Relaxed point defects in Li2BaS2 (I4/mmm)

Each is one defect in a periodic cell, named by the atoms that it adds and removes. Nearby atoms may have rearranged, and its site needn't be the most stable one. Unless it was free, the lattice is the bulk crystal's, which may come from another functional.

One S vacancy (Ba12Li24S23, charge +2), relaxed in r2SCAN:
59
Lattice="7.9354 -7.9354 0 9.9192 1.9838 -6.4577 9.9192 1.9838 6.4577" pbc="T T T"
Ba 13.884 -1.988 -6.441
S 15.883 -3.981 -4.647
S 11.896 0.006 -4.646
Li 15.626 -5.947 -3.446
Li 17.85 -3.724 -3.447
Li 9.929 -0.247 -3.445
Li 12.149 1.974 -3.446
Li 11.976 -5.935 -3.207
Li 9.941 -3.899 -3.207
Li 13.9 -3.935 -3.176
Li 21.802 -3.948 -3.189
Li 7.916 -1.964 -3.189
Li 11.939 -1.974 -3.177
Li 15.836 -1.998 -3.176
Li 19.863 -2.007 -3.189
Li 17.837 -0.073 -3.207
Li 5.974 -0.025 -3.189
Li 13.875 -0.037 -3.176
Li 15.8 1.962 -3.206
S 9.939 -5.934 -1.855
S 17.836 1.964 -1.855
S 14.016 -5.952 -1.767
S 17.854 -2.114 -1.769
S 5.947 -1.991 -1.778
S 13.886 -1.984 -1.751
S 21.828 -1.98 -1.776
S 9.92 -1.856 -1.768
S 13.758 1.982 -1.768
Ba 7.932 -3.981 -0.071
Ba 23.814 -3.96 -0.072
Ba 3.955 -0.009 -0.073
Ba 19.851 0.006 -0.073
Ba 11.874 -3.998 0.025
Ba 15.896 0.026 0.026
Ba 15.763 -3.861 0.145
Ba 12.013 -0.109 0.147
Ba 19.962 -3.85 0.169
Ba 7.82 -0.121 0.169
S 9.923 1.981 1.556
S 9.896 -5.98 1.812
S 13.834 -5.968 1.842
S 9.91 -2.04 1.842
S 17.869 -1.932 1.843
S 13.943 1.992 1.842
S 17.883 2.008 1.811
S 5.92 -2.022 1.858
S 13.888 -1.987 1.866
S 21.861 -1.954 1.857
Li 15.857 -5.968 3.175
Li 17.87 -3.955 3.177
Li 9.906 -0.016 3.178
Li 11.918 1.996 3.178
Li 13.875 -3.978 3.261
Li 11.896 -1.999 3.262
Li 15.879 -1.974 3.26
Li 13.9 0.005 3.261
S 15.901 -3.999 4.602
S 11.873 0.029 4.605
Ba 9.925 1.982 6.383

One S vacancy (Ba12Li24S23), relaxed in r2SCAN:
59
Lattice="7.9354 -7.9354 0 9.9192 1.9838 -6.4577 9.9192 1.9838 6.4577" pbc="T T T"
Ba 13.884 -1.989 -6.439
Ba 9.925 1.985 -6.402
S 15.868 -3.965 -4.644
S 11.906 -0.002 -4.635
Li 11.913 -5.95 -3.216
Li 15.88 -5.949 -3.228
Li 9.922 -3.957 -3.214
Li 13.892 -3.968 -3.213
Li 17.853 -3.979 -3.23
Li 21.815 -3.97 -3.215
Li 7.938 -1.977 -3.215
Li 11.903 -1.976 -3.215
Li 15.87 -1.99 -3.213
Li 19.836 -1.994 -3.213
Li 5.96 0.004 -3.213
Li 9.919 0.008 -3.226
Li 13.879 0 -3.213
Li 17.854 -0.011 -3.216
Li 11.896 1.985 -3.226
Li 15.859 1.982 -3.214
S 9.915 -5.953 -1.816
S 13.908 -5.951 -1.796
S 5.948 -1.987 -1.801
S 9.919 -1.96 -1.799
S 13.886 -1.983 -1.802
S 17.854 -2.005 -1.798
S 21.825 -1.981 -1.799
S 13.863 1.983 -1.797
S 17.856 1.988 -1.818
Ba 7.939 -3.979 0.013
Ba 11.9 -3.972 0.012
Ba 15.86 -3.961 0.02
Ba 19.856 -3.962 0.022
Ba 23.808 -3.966 0.012
Ba 3.961 0.003 0.008
Ba 7.929 -0.01 0.023
Ba 11.911 -0.004 0.015
Ba 15.866 0.004 0.012
Ba 19.846 0.002 0.008
S 9.921 1.982 1.734
S 9.921 -5.951 1.819
S 13.879 -5.958 1.827
S 5.946 -1.989 1.831
S 9.918 -1.994 1.828
S 13.889 -1.986 1.82
S 17.861 -1.976 1.827
S 21.827 -1.978 1.83
S 13.897 1.985 1.827
S 17.854 1.982 1.82
Li 15.872 -5.955 3.221
Li 13.887 -3.973 3.241
Li 17.859 -3.969 3.223
Li 11.902 -1.987 3.24
Li 15.875 -1.985 3.24
Li 9.918 0.001 3.223
Li 13.888 0.001 3.238
Li 11.903 1.985 3.223
S 15.881 -3.978 4.638
S 11.892 0.01 4.638

One S vacancy (Ba12Li24S23, charge +1, atomic moments summing to 0.2 μB), relaxed in r2SCAN:
59
Lattice="7.9354 -7.9354 0 9.9192 1.9838 -6.4577 9.9192 1.9838 6.4577" pbc="T T T"
Ba 13.885 -1.988 -6.441
S 15.876 -3.973 -4.64
S 11.9 0.003 -4.634
Li 15.787 -5.949 -3.31
Li 17.852 -3.885 -3.312
Li 9.922 -0.082 -3.307
Li 11.986 1.981 -3.308
Li 11.94 -5.946 -3.206
Li 13.896 -3.956 -3.197
Li 21.809 -3.962 -3.201
Li 9.927 -3.932 -3.206
Li 7.929 -1.971 -3.202
Li 11.915 -1.974 -3.197
Li 15.858 -1.993 -3.197
Li 19.846 -1.999 -3.2
Li 5.965 -0.007 -3.2
Li 13.877 -0.011 -3.196
Li 17.849 -0.037 -3.207
Li 15.833 1.977 -3.205
S 13.955 -5.951 -1.782
S 9.924 -5.946 -1.832
S 17.853 -2.052 -1.783
S 5.947 -1.988 -1.788
S 13.886 -1.983 -1.782
S 21.826 -1.979 -1.786
S 9.919 -1.915 -1.784
S 13.818 1.984 -1.782
S 17.849 1.979 -1.833
Ba 7.932 -3.983 -0.016
Ba 11.883 -3.992 0.017
Ba 23.813 -3.962 -0.016
Ba 3.956 -0.004 -0.018
Ba 15.887 0.023 0.017
Ba 19.851 0.009 -0.018
Ba 15.801 -3.904 0.089
Ba 19.913 -3.902 0.1
Ba 7.867 -0.067 0.1
Ba 11.972 -0.063 0.087
S 9.921 1.982 1.661
S 9.908 -5.965 1.821
S 13.86 -5.96 1.836
S 5.939 -1.999 1.846
S 9.916 -2.013 1.837
S 13.888 -1.986 1.841
S 17.863 -1.957 1.837
S 21.838 -1.971 1.845
S 13.916 1.987 1.837
S 17.868 1.995 1.822
Li 15.865 -5.958 3.201
Li 17.862 -3.963 3.202
Li 9.914 -0.005 3.203
Li 11.909 1.99 3.203
Li 13.88 -3.975 3.254
Li 11.898 -1.992 3.255
Li 15.878 -1.977 3.254
Li 13.895 0.005 3.254
S 15.889 -3.986 4.625
S 11.883 0.02 4.626
Ba 9.923 1.985 6.442
